Relaxed point defects in Sr6Si2O (P21/c)

Each is one defect in a periodic cell, named by the atoms that it adds and removes. Nearby atoms may have rearranged, and its site needn't be the most stable one. Unless it was free, the lattice is the bulk crystal's, which may come from another functional.

One interstitial Sr atom (O6Si12Sr37, charge +1, atomic moments summing to 0.2 μB), loosely relaxed in r2SCAN:
55
Lattice="7.2048 7.6274 -0.0083 7.2377 0 10.3117 7.1719 -7.6274 -10.3282" pbc="T T T"
Sr 14.173 0.336 -7.891
Sr 10.65 -5.085 -7.595
Si 7.423 -4.312 -7.612
Sr 12.112 -2.499 -7.517
Sr 8.774 -2.399 -5.585
Sr 9.311 1.591 -5.612
O 11.086 -3.511 -5.511
O 10.717 3.758 -5.158
Sr 9.116 -6.409 -5.137
Sr 12.898 -5.181 -4.725
Sr 12.758 2.277 -4.702
Sr 12.233 -1.486 -4.369
Si 7.111 -3.396 -2.66
Sr 10.05 3.632 -2.682
Si 18.139 0.557 -2.621
Sr 10.188 -3.977 -2.517
Si 14.293 -3.429 -2.478
Sr 7.784 -0.267 -2.526
Si 10.839 0.49 -2.481
Sr 15.115 -0.398 -2.311
Sr 19.507 -1.359 -0.618
Sr 13.013 2.229 -0.588
Sr 5.042 -1.442 -0.542
Sr 5.898 2.248 -0.48
Sr 12.984 -5.462 -0.427
Sr 12.233 -1.461 -0.37
O 7.155 -0.083 -0.044
Sr 2.146 1.251 0.033
O 14.399 -0.114 0.084
Sr 8.488 5.295 0.401
Sr 8.508 -2.284 0.487
Sr 9.302 1.306 0.475
Sr 16.428 1.472 0.463
Sr 15.736 -2.331 0.581
Sr 6.448 0.093 2.43
Sr 13.69 0.205 2.505
Si 18.28 0.266 2.55
Si 7.311 3.142 2.499
Si 14.43 3.306 2.532
Sr 11.429 -3.852 2.629
Si 3.202 -0.567 2.631
Si 10.656 -0.641 2.552
Sr 11.365 3.951 2.594
Sr 8.675 -2.421 4.598
Sr 9.461 1.439 4.608
Sr 8.639 5.042 4.627
O 10.753 3.729 5.096
Sr 12.17 -1.676 5.542
Sr 12.059 6.092 5.503
Sr 12.873 2.369 5.596
Si 10.929 0.438 7.604
Sr 10.231 3.631 7.595
Sr 7.767 -0.199 7.654
Si 14.192 4.343 7.658
O 7.265 -0.02 10.171

One Sr vacancy (O6Si12Sr35), relaxed in r2SCAN:
53
Lattice="7.2048 7.6274 -0.0083 7.2377 0 10.3117 7.1719 -7.6274 -10.3282" pbc="T T T"
Sr 13.792 0.184 -7.846
Si 7.371 -4.411 -7.692
Sr 11.21 -3.484 -7.732
Si 10.778 -0.351 -7.568
Sr 8.623 -2.4 -5.655
Sr 9.448 -6.063 -5.643
Sr 9.406 1.587 -5.59
O 10.742 -3.783 -5.227
O 10.774 3.814 -5.128
Sr 12.842 -5.229 -4.827
Sr 12.093 -1.519 -4.674
Sr 12.888 2.361 -4.633
Si 14.218 -3.324 -2.833
Sr 10.186 -3.983 -2.695
Sr 10.101 3.602 -2.656
Si 7.083 -3.248 -2.617
Si 18.249 0.557 -2.632
Sr 7.865 -0.211 -2.5
Si 10.912 0.498 -2.514
Sr 15.228 -0.347 -2.364
Sr 13.093 2.293 -0.553
Sr 13.164 -5.274 -0.519
Sr 5.086 -1.419 -0.505
Sr 12.498 -1.439 -0.487
Sr 19.455 -1.307 -0.459
Sr 5.926 2.24 -0.504
O 14.331 0.241 -0.101
O 7.21 -0.018 -0.011
Sr 8.614 -2.258 0.49
Sr 16.545 1.289 0.504
Sr 2.094 1.423 0.509
Sr 9.37 1.353 0.499
Sr 8.531 5.363 0.46
Sr 13.886 0.042 2.391
Sr 6.516 0.176 2.453
Si 7.226 3.27 2.487
Si 3.43 -0.551 2.561
Si 10.734 -0.56 2.608
Si 14.58 3.261 2.558
Sr 11.492 3.978 2.64
Sr 11.485 -3.744 2.685
Sr 8.713 -2.394 4.616
Sr 8.664 5.157 4.593
Sr 9.467 1.563 4.652
O 10.799 3.79 5.148
Sr 12.141 -1.559 5.649
Sr 12.903 2.371 5.643
Sr 12.147 6.059 5.619
Sr 10.119 3.687 7.671
Si 14.237 4.38 7.727
Sr 7.817 -0.135 7.782
Si 10.945 0.58 7.772
O 7.246 0.026 10.277

One Sr vacancy (O6Si12Sr35, charge -2), relaxed in r2SCAN:
53
Lattice="7.2048 7.6274 -0.0083 7.2377 0 10.3117 7.1719 -7.6274 -10.3282" pbc="T T T"
Sr 11.247 -3.483 -7.777
Sr 13.81 0.213 -7.822
Si 7.306 -4.37 -7.66
Si 10.791 -0.312 -7.568
Sr 8.66 -2.388 -5.687
Sr 9.406 -6.054 -5.633
Sr 9.387 1.597 -5.586
O 10.752 -3.788 -5.221
O 10.773 3.806 -5.139
Sr 12.834 -5.255 -4.815
Sr 12.138 -1.525 -4.69
Sr 12.889 2.322 -4.674
Si 14.221 -3.38 -2.808
Sr 10.188 -3.992 -2.682
Sr 10.138 3.626 -2.657
Si 7.079 -3.266 -2.624
Si 18.234 0.536 -2.63
Sr 7.835 -0.207 -2.496
Si 10.898 0.486 -2.518
Sr 15.21 -0.371 -2.38
Sr 13.083 2.279 -0.554
Sr 13.129 -5.32 -0.524
Sr 12.492 -1.469 -0.477
Sr 5.088 -1.399 -0.509
Sr 5.896 2.289 -0.523
Sr 19.433 -1.37 -0.447
O 14.325 0.23 -0.099
O 14.415 -7.602 -0.035
O 7.214 -0.023 0.001
Sr 8.615 -2.262 0.483
Sr 16.543 1.282 0.486
Sr 9.351 1.38 0.485
Sr 2.096 1.528 0.516
Sr 8.56 5.407 0.473
Sr 13.868 0.046 2.395
Sr 6.518 0.2 2.456
Si 7.3 3.293 2.504
Si 3.427 -0.524 2.571
Si 10.711 -0.541 2.597
Si 14.565 3.273 2.557
Sr 11.465 3.985 2.645
Sr 11.46 -3.76 2.671
Sr 8.717 -2.376 4.638
Sr 9.442 1.567 4.683
Sr 8.674 5.183 4.652
O 10.811 3.801 5.161
Sr 12.182 -1.586 5.596
Sr 12.892 2.359 5.628
Sr 12.169 6.044 5.621
Si 10.946 0.515 7.713
Sr 10.131 3.672 7.736
Si 14.295 4.359 7.673
Sr 7.837 -0.148 7.8

One Sr vacancy (O6Si12Sr35, charge -1, atomic moments summing to 0.2 μB), relaxed in r2SCAN:
53
Lattice="7.2048 7.6274 -0.0083 7.2377 0 10.3117 7.1719 -7.6274 -10.3282" pbc="T T T"
Sr 13.788 0.211 -7.82
Si 7.355 -4.363 -7.71
Sr 11.195 -3.492 -7.719
Si 10.764 -0.356 -7.608
Sr 8.632 -2.382 -5.663
Sr 9.403 -6.063 -5.648
Sr 9.404 1.589 -5.623
O 10.743 -3.786 -5.222
O 10.774 3.818 -5.132
Sr 12.833 -5.247 -4.821
Sr 12.139 -1.516 -4.694
Sr 12.897 2.342 -4.652
Si 14.249 -3.365 -2.825
Sr 10.193 -3.987 -2.684
Sr 10.109 3.61 -2.658
Si 7.087 -3.258 -2.628
Si 18.244 0.53 -2.618
Sr 7.846 -0.211 -2.508
Si 10.898 0.495 -2.529
Sr 15.206 -0.343 -2.404
Sr 13.087 2.288 -0.554
Sr 13.141 -5.279 -0.527
Sr 12.499 -1.452 -0.496
Sr 5.093 -1.425 -0.51
Sr 5.908 2.23 -0.494
Sr 19.469 -1.328 -0.441
O 14.329 0.24 -0.119
O 7.212 -0.006 -0.016
Sr 8.633 -2.266 0.475
Sr 16.547 1.305 0.47
Sr 2.064 1.446 0.5
Sr 9.361 1.373 0.487
Sr 8.55 5.378 0.458
Sr 13.889 0.045 2.382
Si 3.441 -0.522 2.546
Sr 6.53 0.185 2.46
Si 7.206 3.302 2.482
Si 10.718 -0.524 2.609
Si 14.572 3.28 2.556
Sr 11.485 3.984 2.635
Sr 11.484 -3.717 2.666
Sr 8.719 -2.383 4.615
Sr 8.656 5.193 4.604
Sr 9.432 1.583 4.656
O 10.792 3.796 5.142
Sr 12.141 -1.554 5.638
Sr 12.901 2.357 5.617
Sr 12.165 6.064 5.61
Sr 10.132 3.697 7.657
Si 14.233 4.368 7.732
Sr 7.822 -0.119 7.779
Si 10.949 0.578 7.768
O 7.242 0.024 10.284
